Relaxed structures from a DFT study of interstitial H near the interface of amorphous Al2O3 on amorphous SiO2

They can include metastable forms and reference structures, such as a clean host or a free molecule. Learned potentials proposed many of the starting structures, and made any amorphous part.

A periodic cell (Al52HO148Si35, charge +1), relaxed in r2SCAN:
236
Lattice="11 0 0 0 11 0 0 0 24.3453" pbc="T T T"
Al 2.452 2.7 0.076
Al 2.09 8.907 0.068
Si 7.016 7.248 0.243
O 3.845 9.372 0.173
O 0.859 1.988 0.307
Si 8.909 5.193 0.377
O 3.209 6.087 0.433
Al 6.073 4.638 0.606
Al 6.463 0.38 0.675
Al 10.486 2.931 0.826
O 1.751 10.458 0.907
Al 0.189 0.429 1.033
Al 9.85 7.871 1.048
O 8.027 8.274 1.053
O 7.755 4.288 1.179
O 9.611 1.505 1.31
O 6.141 6.35 1.308
Al 3.514 10.852 1.3
O 9.552 6.128 1.58
O 1.85 8.099 1.62
O 5.101 0.598 1.804
O 2.785 3.25 1.758
Al 2.456 6.511 1.914
O 5.52 3.992 2.131
O 7.537 10.8 2.11
O 10.897 3.578 2.413
O 10.5 8.686 2.417
Al 8.541 1.21 2.629
Al 7.473 9.076 2.647
Al 1.274 9.528 2.715
O 0.371 0.157 2.826
O 1.275 5.509 2.775
Al 4.087 3.523 2.889
Al 10.375 5.259 2.904
Al 5.497 6.802 2.943
O 5.897 8.464 2.9
Al 1.553 3.675 3.034
Al 7.222 4.123 3.004
O 3.079 10.264 2.992
O 7.149 2.25 3.114
O 3.737 6.563 3.21
Al 5.752 1.17 3.361
O 8.822 4.466 3.662
O 4.478 2.204 3.964
O 6.363 5.574 3.976
O 8.437 8.481 3.972
O 1.647 2.184 4.07
O 9.292 1.163 4.189
O 2.996 4.199 4.163
O 10.236 6.361 4.247
Al 10.269 8.114 4.178
Al 0.142 1.207 4.31
O 1.038 8.681 4.338
Al 3.881 10.325 4.54
O 5.614 10.886 4.578
Al 3.098 5.88 4.756
Al 3.103 2.281 5.128
Al 9.155 5.229 5.268
O 3.59 8.819 5.449
O 10.697 2.737 5.525
O 3.022 0.5 5.618
O 0.235 10.923 5.605
Al 8.979 2.099 5.684
Al 7.952 8.231 5.699
Al 6.234 5.97 5.781
Al 1.873 8.369 5.825
O 4.409 5.77 5.859
O 8.063 6.421 6.007
O 1.961 6.609 5.997
Al 6.596 0.025 6.131
O 8.415 3.734 6.115
O 6.141 7.774 6.069
O 9.897 8.353 6.083
O 8.015 9.994 6.086
O 6.958 1.721 6.251
Al 9.755 10.287 6.538
Al 1.633 0.099 6.646
O 10.377 5.351 6.589
O 3.486 3.023 6.683
Al 4.752 8.603 6.766
O 9.367 1.036 7.017
Al 10.879 3.711 6.971
O 6.07 4.609 7.021
Al 7.11 3.231 7.154
O 5.6 10.093 7.179
Al 4.305 4.582 7.299
O 1.761 9.433 7.295
Al 9.778 6.764 7.547
O 1.454 4.147 7.6
Al 1.733 5.875 7.691
O 1.302 1.397 7.762
Al 2.466 2.8 8.294
O 3.406 5.815 8.311
O 10.263 10.28 8.267
Al 10.525 1.177 8.429
O 10.112 2.999 8.412
O 0.407 6.854 8.4
O 4.057 8.727 8.417
O 8.769 8.019 8.46
O 8.706 5.58 8.687
O 7.31 3.223 8.937
Al 5.744 9.569 8.934
O 4.22 3.571 8.957
Al 2.478 9.324 8.975
Al 8.971 9.591 9.248
O 7.363 10.331 9.266
Al 8.975 3.947 9.367
Al 7.746 6.911 9.372
O 6.238 7.868 9.575
O 5.085 0.06 9.687
Al 5.787 3.593 9.851
O 2.46 10.807 9.934
O 1.894 2.677 9.974
Al 3.643 5.289 10.135
O 10.846 0.921 10.238
O 1.711 5.376 10.214
Al 0.666 6.811 10.184
O 1.902 8.139 10.224
O 5.586 5.249 10.345
Al 6.69 0.574 10.497
Al 1.595 1.166 10.848
O 8.303 1.175 10.905
O 9.806 4.088 10.894
O 9.462 9.784 10.887
O 5.897 2.347 11.102
O 7.777 6.664 11.103
O 3.995 6.822 11.081
O 10.302 7.186 11.128
Al 4.046 10.778 11.094
Si 9.632 0.329 11.249
Al 5.853 6.924 11.19
Al 1.476 3.895 11.319
Si 2.913 7.928 11.572
O 3.312 4.102 11.677
O 3.681 9.262 11.827
O 5.814 10.864 11.922
O 3.075 0.901 12.076
Si 9.052 7.009 12.119
O 0.928 2.281 12.232
O 7.6 3.919 12.178
Si 9.181 4.223 12.389
Si 6.437 2.917 12.588
O 0.892 4.866 12.672
O 1.963 7.313 12.698
O 10.145 0.547 12.763
O 6.02 7.717 12.757
O 9.262 5.692 13.028
O 8.581 8.174 13.128
O 5.326 3.847 13.308
Si 3.717 4.001 13.271
Si 10.763 1.934 13.353
O 9.706 3.125 13.417
Si 6.104 0.198 13.485
O 6.863 1.646 13.493
Si 1.646 5.948 13.564
Si 3.246 1.067 13.716
Si 7.085 8.361 13.781
O 3.136 2.658 13.993
O 3.095 5.298 14.023
O 6.919 9.972 14.087
O 4.664 0.45 14.17
O 2.152 0.204 14.515
O 0.721 6.449 14.765
O 0.134 1.682 14.895
O 7.013 7.71 15.26
Si 1.065 0.606 15.654
Si 0.041 6.504 16.211
O 0.289 10.322 16.204
O 9.869 5.394 16.399
O 10.378 7.955 16.502
O 1.783 1.304 16.899
Si 6.914 7.831 16.864
O 1.223 6.25 17.273
O 5.464 7.307 17.344
Si 10.738 9.297 17.326
O 7.173 9.402 17.33
O 7.863 6.696 17.518
O 8.219 1.158 17.634
Si 8.889 5.474 17.695
O 1.771 3.729 17.76
O 8.216 3.982 17.892
O 3.292 8.36 18.054
O 9.512 9.954 18.135
Si 8.029 10.567 18.125
Si 1.889 2.2 18.213
Si 1.947 5.244 18.285
O 3.498 5.706 18.335
Si 4.295 7.129 18.406
O 0.768 8.919 18.503
Si 8.056 2.512 18.582
O 3.34 1.952 18.892
O 9.807 5.982 18.935
Si 2.238 8.964 19.11
O 6.579 2.276 19.247
O 0.812 1.7 19.355
O 2.575 10.491 19.444
O 7.347 10.771 19.604
O 1.206 5.277 19.736
O 9.121 2.494 19.835
Si 3.371 0.766 19.99
O 4.793 7.256 19.967
O 4.878 0.348 20.222
Si 6.366 0.948 20.171
Si 10.739 5.769 20.231
O 2.389 8.053 20.445
Si 0.883 1.397 20.966
O 9.867 4.754 21.12
Si 9.616 3.194 21.221
O 10.99 6.988 21.225
Si 3.756 7.58 21.18
O 2.502 1.285 21.305
O 0.214 0.072 21.597
O 6.549 1.378 21.705
O 0.05 2.58 21.682
O 4.314 8.897 22.001
O 9.811 9.03 22.103
O 3.533 6.319 22.169
O 8.48 3.008 22.363
Si 10.939 7.924 22.509
O 8.757 0.437 22.568
Si 10.069 10.525 22.626
Si 7.714 1.645 22.762
O 1.397 8.517 22.921
O 2.616 3.989 23.312
H 3.446 0.921 23.354
Si 3.594 5.271 23.419
Si 5.05 9.163 23.396
O 5.111 4.683 23.579
O 5.963 7.844 23.589
O 6.021 10.375 23.712
O 7.919 6.129 23.825
O 10.418 7.274 23.898
O 10.02 4.233 24.165
O 10.445 10.365 24.197
O 3.476 1.232 24.273
O 7.119 1.776 24.261

A periodic cell (Al52HO148Si35, charge -1), relaxed in r2SCAN:
236
Lattice="11 0 0 0 11 0 0 0 24.3453" pbc="T T T"
Al 2.426 2.573 0.044
Al 2.102 8.799 0.047
Al 5.353 1.125 0.077
O 3.503 1.196 0.109
O 3.835 9.276 0.149
O 0.782 1.957 0.218
Si 6.98 7.475 0.292
O 3.052 6.033 0.387
Si 8.756 5.246 0.469
Al 5.868 4.826 0.746
Al 10.422 2.922 0.787
O 1.69 10.36 0.823
Al 0.137 0.375 0.891
H 5.137 2.753 0.935
O 5.977 6.598 1.243
Al 9.773 7.832 1.154
O 8.01 8.379 1.225
O 9.537 1.48 1.255
O 7.549 4.43 1.26
Al 3.449 10.759 1.299
O 1.861 8.039 1.624
O 5.146 0.327 1.703
O 2.706 3.309 1.686
O 9.489 6.112 1.665
Al 2.446 6.448 1.95
Al 4.306 3.114 2.342
O 10.91 3.585 2.348
O 5.34 4.503 2.415
O 10.517 8.609 2.473
Al 8.498 1.325 2.639
O 0.29 0.025 2.673
Al 1.244 9.433 2.671
O 1.253 5.505 2.837
Al 7.399 9.142 2.844
O 7.497 10.896 2.787
Al 10.382 5.226 2.954
Al 5.455 6.752 3.012
O 2.99 10.23 2.992
O 7.076 2.375 3.074
Al 1.585 3.665 3.05
Al 7.166 4.227 3.122
O 5.876 8.419 3.126
Al 5.925 0.914 3.205
O 3.679 6.576 3.272
O 4.466 2.044 3.711
O 8.836 4.458 3.724
O 1.64 2.071 3.941
Al 0.233 1.048 4.072
O 9.483 1.465 4.089
O 6.52 5.722 4.104
O 8.457 8.476 4.072
Al 10.259 8.116 4.235
O 2.859 4.111 4.304
O 10.241 6.367 4.295
O 1.012 8.714 4.375
Al 3.839 10.402 4.52
O 5.553 10.887 4.641
Al 3.083 5.787 4.77
Al 3.156 2.39 4.991
Al 9.169 5.299 5.328
O 0.22 0.003 5.548
O 10.891 3.165 5.545
O 3.581 8.908 5.483
O 3.006 0.59 5.591
Al 9.332 2.399 5.563
Al 7.935 8.311 5.775
Al 1.894 8.419 5.829
O 4.437 5.743 5.85
Al 6.268 6.033 5.874
O 2.014 6.67 6.048
O 8.379 3.773 6.115
O 8.115 6.513 6.137
O 7.98 10.109 6.11
Al 6.505 0.119 6.171
O 6.147 7.811 6.205
O 9.898 8.447 6.162
O 6.592 1.773 6.536
Al 9.71 10.446 6.488
Al 1.626 0.202 6.598
O 3.514 3.042 6.683
O 10.373 5.502 6.684
Al 4.733 8.668 6.788
O 9.41 1.248 6.879
Al 10.986 3.934 7.072
O 6.118 4.697 7.136
Al 7.112 3.249 7.191
O 5.602 10.114 7.241
Al 4.339 4.606 7.295
O 1.729 9.532 7.293
Al 9.789 6.934 7.545
O 1.551 4.287 7.706
Al 1.824 6.014 7.744
O 1.294 1.478 7.752
O 10.175 10.474 8.229
Al 2.515 2.853 8.265
O 3.498 5.904 8.347
Al 10.52 1.323 8.377
O 10.153 3.135 8.435
O 0.455 6.982 8.435
O 8.782 8.134 8.521
O 4.022 8.781 8.453
O 8.739 5.698 8.76
O 7.364 3.305 8.996
O 4.245 3.64 8.99
Al 2.444 9.391 8.965
Al 5.729 9.622 8.961
Al 8.96 9.717 9.244
O 7.343 10.399 9.321
Al 8.99 4.061 9.383
Al 7.765 7.011 9.41
O 6.237 7.934 9.629
O 5.07 0.117 9.716
Al 5.822 3.66 9.861
O 1.923 2.749 9.96
O 2.437 10.857 9.951
Al 3.685 5.352 10.136
O 10.837 1.035 10.216
O 1.741 5.467 10.248
Al 0.674 6.89 10.209
O 1.903 8.222 10.274
O 5.608 5.298 10.418
Al 6.678 0.638 10.52
Al 1.593 1.243 10.813
O 9.789 4.155 10.933
O 9.514 9.869 10.871
O 8.294 1.23 10.95
O 5.916 2.405 11.125
O 7.792 6.746 11.146
O 4.006 6.891 11.105
Al 4.027 10.821 11.093
Si 9.65 0.416 11.239
Al 5.862 6.977 11.218
O 10.334 7.254 11.2
Al 1.509 3.963 11.31
Si 2.922 7.99 11.602
O 3.328 4.149 11.7
O 3.67 9.333 11.888
O 5.819 10.898 11.944
O 3.104 0.995 12.043
O 0.946 2.35 12.218
Si 9.064 7.074 12.161
O 7.6 3.972 12.275
Si 9.182 4.286 12.428
Si 6.442 2.945 12.621
O 0.915 4.915 12.683
O 10.173 0.62 12.755
O 1.999 7.363 12.751
O 6.012 7.745 12.802
O 9.268 5.755 13.073
O 8.576 8.233 13.179
Si 10.794 2.003 13.346
Si 3.714 4.017 13.292
O 9.739 3.193 13.45
O 5.317 3.844 13.36
Si 6.087 0.222 13.507
O 6.857 1.666 13.527
Si 1.676 5.983 13.582
Si 3.232 1.096 13.681
Si 7.072 8.386 13.826
O 3.108 2.678 14.01
O 3.114 5.318 14.055
O 6.876 9.992 14.147
O 4.639 0.484 14.18
O 2.101 0.174 14.369
O 0.763 6.45 14.806
O 0.178 1.736 14.887
O 6.999 7.698 15.292
Si 1.085 0.59 15.567
O 0.233 10.366 16.148
Si 0.07 6.48 16.243
O 9.864 5.409 16.41
O 10.451 7.95 16.521
O 1.964 1.22 16.745
Si 6.881 7.768 16.9
O 1.198 6.129 17.329
Si 10.739 9.333 17.297
O 5.458 7.136 17.356
O 7.097 9.344 17.367
O 8.225 1.105 17.539
O 7.888 6.686 17.557
Si 8.908 5.455 17.726
O 1.624 3.566 17.768
O 8.258 3.949 17.846
O 3.17 8.024 17.9
Si 1.874 2.023 18.127
O 9.464 9.899 18.089
Si 7.989 10.538 18.093
Si 1.885 5.066 18.313
O 3.47 5.442 18.31
Si 4.237 6.889 18.36
Si 8.059 2.464 18.491
O 0.807 9.067 18.462
O 3.279 1.88 18.916
O 6.53 2.267 19.031
O 9.8 5.921 19.001
Si 2.301 8.851 18.971
O 0.76 1.296 19.089
O 2.997 10.282 19.113
O 7.311 10.807 19.554
O 9.076 2.377 19.776
O 1.159 5.127 19.765
Si 3.398 0.605 19.916
O 4.677 7.094 19.92
Si 6.377 1.041 20.102
O 4.91 0.463 20.341
Si 10.699 5.602 20.316
O 2.324 8.012 20.356
Si 0.784 1.152 20.732
O 2.329 0.818 21.134
O 9.748 4.567 21.117
Si 3.649 7.468 21.143
Si 9.725 2.975 21.159
O 0.297 2.583 21.279
O 10.762 0.099 21.373
O 0.01 6.72 21.401
O 6.749 1.706 21.498
O 4.267 8.729 21.95
O 9.83 8.843 22.012
O 3.373 6.2 22.097
O 8.983 2.428 22.479
Si 9.835 10.369 22.511
O 8.326 10.936 22.549
Si 10.955 7.813 22.57
Si 7.721 1.426 22.742
O 1.424 8.419 22.881
O 5.441 10.838 23.212
O 2.659 3.852 23.26
Si 4.952 9.346 23.266
Si 3.509 5.214 23.399
O 5.08 4.823 23.596
O 6.195 8.347 23.595
O 7.894 6.316 23.924
O 10.441 7.325 24.017
O 10.384 10.392 24.018
O 6.955 1.777 24.103
O 9.794 4.237 24.208

A periodic cell (Al52HO148Si35, charge -1), relaxed in r2SCAN:
236
Lattice="11 0 0 0 11 0 0 0 24.3453" pbc="T T T"
Al 2.663 2.844 0.046
Al 5.661 1.12 0.098
O 1.086 2.064 0.161
Si 7.064 7.455 0.24
O 3.103 6.089 0.347
O 3.902 8.946 0.251
O 7.458 1.243 0.37
O 4.33 2.27 0.447
Si 8.83 5.19 0.366
Al 5.94 4.864 0.593
Al 10.646 2.928 0.737
O 2.351 10.79 0.693
Al 0.631 0.485 0.927
O 7.603 4.352 1.088
O 9.957 1.395 1.248
O 6.052 6.573 1.205
Al 9.844 7.774 1.172
O 8.082 8.35 1.193
O 1.768 8.203 1.497
O 9.493 6.061 1.602
Al 3.791 10.236 1.557
O 5.173 0.295 1.746
O 2.656 3.484 1.738
Al 2.389 6.551 1.835
O 5.405 4.189 2.114
Al 8.465 1.234 2.213
Al 4.243 2.911 2.158
O 10.93 3.629 2.323
O 10.488 8.519 2.573
O 0.587 10.874 2.614
O 1.219 5.622 2.791
Al 7.426 9.101 2.805
O 7.532 10.831 2.788
Al 10.334 5.208 2.926
Al 5.407 6.817 2.923
Al 1.235 9.237 2.863
O 7.097 2.293 2.969
Al 7.115 4.135 2.97
O 5.825 8.486 2.967
Al 1.553 3.739 3.09
O 3.072 9.892 3.135
O 3.64 6.599 3.187
Al 5.979 0.872 3.256
O 8.748 4.438 3.629
O 4.434 2.027 3.669
O 9.495 1.405 3.849
Al 0.221 0.962 3.933
O 1.588 2.065 3.907
O 6.344 5.644 3.938
O 8.382 8.37 4.069
O 10.206 6.266 4.312
Al 10.182 8 4.302
O 2.732 4.136 4.386
O 0.959 8.575 4.488
Al 3.848 10.316 4.642
Al 3.017 5.817 4.72
O 5.542 10.847 4.672
Al 3.112 2.379 4.945
Al 9.285 2.368 5.315
Al 9.12 5.182 5.293
O 10.758 3.307 5.385
O 0.182 10.935 5.449
O 2.957 0.552 5.569
O 3.536 8.833 5.593
O 4.371 5.742 5.807
Al 6.2 5.947 5.752
Al 7.863 8.217 5.769
Al 1.851 8.359 5.94
O 8.267 3.66 5.981
O 8.001 6.394 6
O 1.956 6.616 6.076
O 7.932 10.033 6.096
Al 6.467 0.037 6.217
O 6.089 7.732 6.162
O 9.817 8.347 6.165
Al 9.643 10.452 6.404
Al 1.554 0.175 6.547
O 6.494 1.671 6.632
O 9.406 1.254 6.691
O 3.464 2.993 6.657
O 10.261 5.463 6.706
Al 4.698 8.529 6.863
Al 10.913 3.895 6.993
O 6.05 4.617 7.035
Al 7.06 3.181 7.138
Al 4.283 4.568 7.235
O 1.645 9.535 7.324
O 5.561 9.999 7.253
Al 9.76 6.91 7.557
O 1.21 1.466 7.681
O 1.472 4.231 7.665
Al 1.768 5.947 7.754
Al 2.46 2.818 8.226
O 10.057 10.499 8.156
Al 10.441 1.315 8.295
O 3.456 5.865 8.312
O 10.06 3.101 8.357
O 0.415 6.962 8.42
O 8.722 8.114 8.498
O 3.947 8.741 8.5
O 8.671 5.685 8.73
O 7.311 3.293 8.95
O 4.189 3.613 8.96
Al 2.378 9.382 8.985
Al 5.657 9.597 8.984
Al 8.889 9.708 9.203
Al 8.931 4.044 9.334
O 7.271 10.376 9.322
Al 7.703 6.99 9.381
O 6.172 7.901 9.596
O 4.998 0.101 9.711
Al 5.771 3.633 9.813
O 1.875 2.724 9.926
O 2.372 10.85 9.958
Al 3.642 5.314 10.1
O 10.775 1.036 10.159
O 1.691 5.438 10.195
Al 0.628 6.866 10.193
O 1.836 8.205 10.281
O 5.553 5.269 10.379
Al 6.615 0.628 10.506
Al 1.523 1.233 10.793
O 9.488 9.86 10.813
O 8.238 1.207 10.934
O 9.741 4.135 10.883
O 5.864 2.387 11.091
O 7.73 6.712 11.112
O 3.941 6.853 11.085
Al 3.965 10.809 11.102
Si 9.608 0.406 11.195
Al 5.798 6.944 11.18
O 10.272 7.227 11.153
Al 1.46 3.947 11.278
Si 2.869 7.962 11.595
O 3.273 4.128 11.675
O 3.625 9.302 11.867
O 5.758 10.89 11.933
O 3.031 0.958 12.072
Si 9.007 7.047 12.115
O 0.896 2.349 12.185
O 7.55 3.955 12.225
Si 9.132 4.265 12.38
Si 6.394 2.932 12.586
O 0.862 4.915 12.643
O 10.15 0.604 12.711
O 5.954 7.748 12.737
O 1.944 7.351 12.753
O 9.216 5.733 13.031
O 8.529 8.229 13.106
Si 10.75 1.992 13.317
O 5.271 3.837 13.321
Si 3.666 4.01 13.267
O 9.682 3.171 13.403
Si 6.049 0.21 13.492
O 6.818 1.656 13.496
Si 1.611 5.967 13.574
Si 3.197 1.091 13.705
Si 7.027 8.365 13.758
O 3.071 2.677 14.003
O 3.057 5.305 14.031
O 6.832 9.965 14.114
O 4.614 0.483 14.183
O 2.101 0.204 14.482
O 0.692 6.408 14.808
O 0.148 1.758 14.86
O 6.976 7.598 15.182
Si 1.031 0.642 15.623
O 0.156 10.397 16.121
Si 0.028 6.48 16.264
O 9.854 5.371 16.464
O 10.427 7.96 16.548
Si 6.88 7.74 16.785
O 1.809 1.27 16.873
O 7.186 9.323 17.122
O 1.191 6.211 17.336
O 5.421 7.253 17.279
Si 10.721 9.364 17.294
O 7.81 6.613 17.486
O 8.153 1.114 17.648
O 1.851 3.686 17.776
Si 8.852 5.415 17.753
O 3.258 8.358 17.944
O 8.202 3.91 17.98
Si 7.942 10.484 18.011
O 9.446 9.918 18.098
Si 1.984 2.146 18.207
Si 1.92 5.197 18.341
O 3.457 5.706 18.372
Si 4.251 7.134 18.358
O 0.84 9.213 18.432
Si 8.102 2.422 18.681
O 3.446 1.891 18.867
O 9.73 5.963 19.002
Si 2.298 9.041 19.05
O 0.896 1.655 19.323
O 7.079 10.524 19.371
O 6.747 2.149 19.547
O 2.883 10.457 19.509
O 9.266 2.379 19.824
O 1.116 5.176 19.757
O 4.75 7.323 19.9
Si 3.504 0.82 20.093
Si 6.541 0.72 20.335
Si 10.658 5.668 20.299
O 2.317 8.034 20.317
O 4.973 0.582 20.618
Si 0.946 1.404 20.943
O 9.76 4.633 21.137
Si 3.669 7.579 21.109
O 2.54 1.368 21.299
Si 9.594 3.054 21.283
O 10.908 6.865 21.317
O 0.327 0.014 21.475
O 7.328 0.52 21.699
O 0.083 2.538 21.689
O 3.424 6.278 22.001
O 4.256 8.813 21.974
O 9.933 9.034 22.203
O 8.448 2.795 22.386
Si 0.004 7.847 22.575
Si 10.37 10.499 22.692
O 1.523 8.343 22.845
Si 7.822 1.398 23.015
H 6.296 2.061 23.049
O 9.261 0.532 23.118
O 2.656 4.018 23.156
Si 3.55 5.343 23.321
Si 4.936 9.259 23.349
O 5.216 10.804 23.425
O 5.121 4.932 23.474
O 6.288 8.366 23.558
O 7.953 6.29 23.852
O 10.489 7.303 24.006
O 9.914 4.19 24.149
O 0.196 10.207 24.113
Al 1.965 9.159 24.298

A periodic cell (Al52HO148Si35, net moment 1 μB), relaxed in r2SCAN:
236
Lattice="11 0 0 0 11 0 0 0 24.3453" pbc="T T T"
Al 2.47 2.814 0.025
Al 2.163 8.929 0.006
O 0.914 2.012 0.197
Si 7.071 7.421 0.261
O 3.992 9.07 0.258
Si 8.879 5.24 0.418
O 3.116 6.208 0.366
Al 5.987 4.796 0.598
O 2.136 10.621 0.651
Al 10.484 2.899 0.759
Al 0.451 0.401 0.887
O 9.658 1.424 1.22
O 7.665 4.392 1.155
O 6.048 6.525 1.201
Al 9.847 7.838 1.183
O 8.068 8.356 1.192
O 4.973 0.572 1.642
O 9.546 6.111 1.646
O 1.818 8.165 1.587
Al 3.666 10.372 1.556
O 2.783 3.236 1.72
Al 2.412 6.527 1.902
O 5.463 4.072 2.088
O 10.918 3.552 2.342
Al 8.549 1.267 2.568
O 10.505 8.582 2.578
O 0.534 10.958 2.633
O 7.446 10.889 2.656
O 1.274 5.495 2.786
Al 7.419 9.142 2.798
Al 4.112 3.41 2.853
Al 5.444 6.846 2.925
O 5.82 8.519 2.914
Al 1.222 9.292 2.878
Al 1.552 3.642 3.035
Al 7.189 4.152 3.004
Al 10.365 5.193 2.954
O 7.157 2.316 3.07
O 3.046 9.999 3.148
Al 5.917 0.971 3.229
O 3.682 6.574 3.198
O 8.811 4.446 3.666
O 4.52 2.055 3.862
O 6.345 5.622 3.917
O 9.567 1.386 4.012
O 1.655 2.093 4.018
Al 0.303 0.961 4.058
O 3.02 4.109 4.136
O 8.392 8.42 4.056
O 10.264 6.288 4.312
Al 10.2 8.026 4.32
O 0.985 8.589 4.495
O 5.572 10.838 4.617
Al 3.054 5.821 4.747
Al 3.887 10.275 4.672
Al 3.168 2.258 5.092
Al 9.167 5.209 5.327
Al 9.346 2.371 5.475
O 10.831 3.287 5.471
O 0.241 10.928 5.529
O 3.003 0.5 5.646
O 3.562 8.79 5.592
O 4.399 5.705 5.812
Al 6.228 5.947 5.76
Al 7.88 8.232 5.774
O 8.328 3.685 6.042
O 8.012 6.404 5.955
Al 1.868 8.329 5.963
O 1.972 6.57 6.079
O 6.101 7.737 6.144
O 7.965 10.052 6.094
Al 6.494 0.05 6.196
O 9.831 8.36 6.175
Al 9.679 10.425 6.475
O 6.533 1.694 6.586
Al 1.599 0.139 6.655
O 3.453 3.042 6.671
O 10.292 5.491 6.729
O 9.44 1.231 6.795
Al 4.722 8.524 6.894
Al 10.954 3.932 7.068
O 6.089 4.631 7.051
Al 7.086 3.19 7.165
O 5.585 10.014 7.236
Al 4.327 4.586 7.287
O 1.687 9.492 7.367
Al 9.807 6.921 7.627
O 1.258 1.473 7.735
O 1.514 4.258 7.729
Al 1.825 5.972 7.822
O 10.127 10.474 8.213
Al 2.493 2.837 8.289
O 3.522 5.893 8.345
Al 10.488 1.315 8.368
O 10.1 3.112 8.406
O 0.45 6.968 8.471
O 8.758 8.126 8.533
O 4.004 8.768 8.537
O 8.701 5.698 8.757
O 7.337 3.301 8.971
O 4.23 3.612 8.966
Al 2.427 9.38 9.03
Al 5.702 9.631 8.99
Al 8.925 9.716 9.251
O 7.317 10.414 9.314
Al 8.957 4.054 9.375
Al 7.729 7.005 9.418
O 6.217 7.941 9.646
O 5.047 0.14 9.715
Al 5.802 3.653 9.845
O 1.905 2.74 9.972
O 2.415 10.862 9.98
O 10.819 1.035 10.208
Al 3.69 5.361 10.155
O 1.751 5.465 10.219
Al 0.672 6.885 10.25
O 1.886 8.218 10.326
O 5.591 5.296 10.405
Al 6.659 0.662 10.514
Al 1.569 1.241 10.835
O 8.28 1.245 10.94
O 9.776 4.164 10.916
O 9.49 9.877 10.87
O 5.899 2.417 11.123
O 3.998 6.889 11.139
Al 4.019 10.837 11.108
Si 9.631 0.425 11.235
O 7.773 6.744 11.155
Al 5.851 6.982 11.238
O 10.315 7.26 11.202
Al 1.504 3.963 11.307
Si 2.923 7.999 11.641
O 3.318 4.153 11.704
O 3.674 9.344 11.903
O 5.809 10.917 11.944
O 3.09 1.003 12.064
O 0.932 2.363 12.225
Si 9.048 7.08 12.163
O 7.586 3.987 12.253
Si 9.168 4.296 12.414
Si 6.43 2.965 12.615
O 0.903 4.948 12.65
O 10.159 0.63 12.751
O 1.998 7.383 12.793
O 6.008 7.762 12.814
O 9.255 5.76 13.072
O 8.577 8.252 13.169
Si 10.773 2.014 13.344
Si 3.705 4.027 13.298
O 9.721 3.206 13.44
O 5.31 3.866 13.358
Si 6.086 0.244 13.505
O 6.852 1.689 13.523
Si 1.659 5.989 13.587
Si 3.233 1.109 13.698
Si 7.079 8.413 13.819
O 3.106 2.69 14.024
O 3.09 5.317 14.064
O 6.884 10.018 14.142
O 4.643 0.498 14.19
O 2.11 0.198 14.411
O 0.724 6.433 14.804
O 0.162 1.756 14.886
O 7.035 7.729 15.289
Si 1.067 0.618 15.578
O 0.22 10.38 16.136
Si 0.043 6.501 16.24
O 9.846 5.426 16.44
O 10.417 7.971 16.508
O 1.901 1.246 16.793
Si 6.885 7.815 16.886
O 1.191 6.195 17.326
O 5.442 7.21 17.308
Si 10.723 9.351 17.278
O 7.095 9.392 17.36
O 8.211 1.155 17.595
O 7.857 6.721 17.577
O 1.685 3.636 17.765
Si 8.894 5.507 17.753
O 8.259 3.997 17.935
O 3.193 8.165 17.901
Si 1.906 2.096 18.141
O 9.465 9.94 18.083
Si 7.991 10.567 18.097
Si 1.894 5.145 18.308
O 3.466 5.562 18.326
Si 4.242 7.002 18.335
O 0.785 9.086 18.452
Si 8.078 2.504 18.56
O 3.343 1.924 18.875
O 9.803 6.027 19
Si 2.271 8.917 18.981
O 0.828 1.437 19.197
O 6.577 2.299 19.174
O 2.886 10.369 19.244
O 7.334 10.792 19.581
O 9.123 2.399 19.83
O 1.152 5.176 19.756
Si 3.427 0.698 19.928
O 4.715 7.219 19.889
Si 6.421 1.012 20.161
Si 10.704 5.686 20.299
O 2.322 8.036 20.341
O 4.927 0.48 20.364
Si 0.868 1.306 20.831
O 9.731 4.663 21.093
Si 3.669 7.53 21.103
O 2.453 1.065 21.213
Si 9.729 3.08 21.187
O 0.293 2.692 21.397
O 0.027 6.789 21.397
O 10.944 0.182 21.509
O 6.782 1.532 21.62
O 4.249 8.772 21.976
O 3.442 6.259 22.051
O 9.908 8.934 22.076
O 8.924 2.611 22.504
Si 0.011 7.851 22.586
Si 10.033 10.429 22.637
O 8.565 0.068 22.832
Si 7.812 1.492 22.838
H 3.666 1.559 22.856
O 1.494 8.442 22.875
O 2.437 4.128 23.288
Si 5.021 9.214 23.3
O 5.489 10.715 23.291
Si 3.485 5.34 23.387
O 6.283 8.229 23.508
O 5.001 4.745 23.574
O 3.851 1.8 23.784
O 7.977 6.276 23.869
O 10.503 7.345 24.031
O 10.703 10.319 24.105
O 6.96 1.854 24.17
O 9.962 4.261 24.184
Al 5.428 1.075 24.324
